Relaxed crystal structures

Zr15VO32 (P1), relaxed in r2SCAN+U:
{"group": "P1", "cell": {"a": 5.176, "b": 10.287, "c": 10.709, "alpha": 98.96, "beta": 90.37, "gamma": 90.63}, "sites": [["Zr", "1a", 0, 0, 0], ["Zr", "1a", 0.0085, 0.0003, 0.5019], ["Zr", "1a", -0.002, 0.5074, 0.0067], ["Zr", "1a", 0.4194, 0.997, 0.7527], ["Zr", "1a", 0.4226, 0.5014, 0.254], ["Zr", "1a", 0.4222, 0.0012, 0.2502], ["Zr", "1a", 0.4922, 0.7256, 0.0388], ["Zr", "1a", 0.5141, 0.223, 0.5391], ["Zr", "1a", 0.5067, 0.7232, 0.5465], ["Zr", "1a", 0.5066, 0.2296, 0.0397], ["Zr", "1a", 0.914, 0.7165, 0.7937], ["Zr", "1a", 0.9181, 0.7271, 0.2932], ["Zr", "1a", 0.9265, 0.225, 0.7896], ["Zr", "1a", 0.9265, 0.2259, 0.2897], ["Zr", "1a", 1.0089, 0.5026, 0.5065], ["V", "1a", 0.4219, 0.4804, 0.7384], ["O", "1a", 0.1376, 0.8944, 0.8248], ["O", "1a", 0.1421, 0.8961, 0.3256], ["O", "1a", 0.1501, 0.3947, 0.3271], ["O", "1a", 0.1781, 0.4075, 0.8179], ["O", "1a", 0.2149, 0.14, 0.6591], ["O", "1a", 0.2068, 0.6373, 0.1666], ["O", "1a", 0.2091, 0.1404, 0.1577], ["O", "1a", 0.22, 0.6283, 0.6684], ["O", "1a", 0.1743, 0.6532, 0.9271], ["O", "1a", 0.2181, 0.1406, 0.9074], ["O", "1a", 0.2177, 0.6392, 0.4149], ["O", "1a", 0.2247, 0.1386, 0.4082], ["O", "1a", 0.2849, 0.3978, 0.0721], ["O", "1a", 0.284, 0.8942, 0.5755], ["O", "1a", 0.2768, 0.897, 0.0758], ["O", "1a", 0.304, 0.3962, 0.5751], ["O", "1a", 0.6594, 0.3396, 0.7161], ["O", "1a", 0.6399, 0.8323, 0.2186], ["O", "1a", 0.6502, 0.3342, 0.2162], ["O", "1a", 0.6449, 0.8319, 0.7193], ["O", "1a", 0.6702, 0.5839, 0.879], ["O", "1a", 0.7074, 0.0919, 0.882], ["O", "1a", 0.7087, 0.5877, 0.3862], ["O", "1a", 0.712, 0.0883, 0.3835], ["O", "1a", 0.7261, 0.092, 0.6354], ["O", "1a", 0.7248, 0.5863, 0.6343], ["O", "1a", 0.7179, 0.0906, 0.1324], ["O", "1a", 0.7175, 0.5912, 0.1341], ["O", "1a", 0.7821, 0.8321, 0.4701], ["O", "1a", 0.7671, 0.8337, 0.9665], ["O", "1a", 0.7946, 0.3299, 0.4688], ["O", "1a", 0.7941, 0.3325, 0.9624]]}

Mg5VO6 (P2/m), relaxed in r2SCAN+U:
{"group": "P2/m", "cell": {"a": 5.186, "b": 2.974, "c": 7.339, "beta": 90.04}, "sites": [["V", "1a", 0, 0, 0], ["Mg", "2m", 0.334, 0, 0.6644], ["Mg", "1e", 0.5, 0.5, 0], ["Mg", "2n", 0.8336, 0.5, 0.6661], ["O", "2m", 0.338, 0, 0.1692], ["O", "1c", 0, 0, 0.5], ["O", "2n", 0.1728, 0.5, 0.8263], ["O", "1h", 0.5, 0.5, 0.5]]}
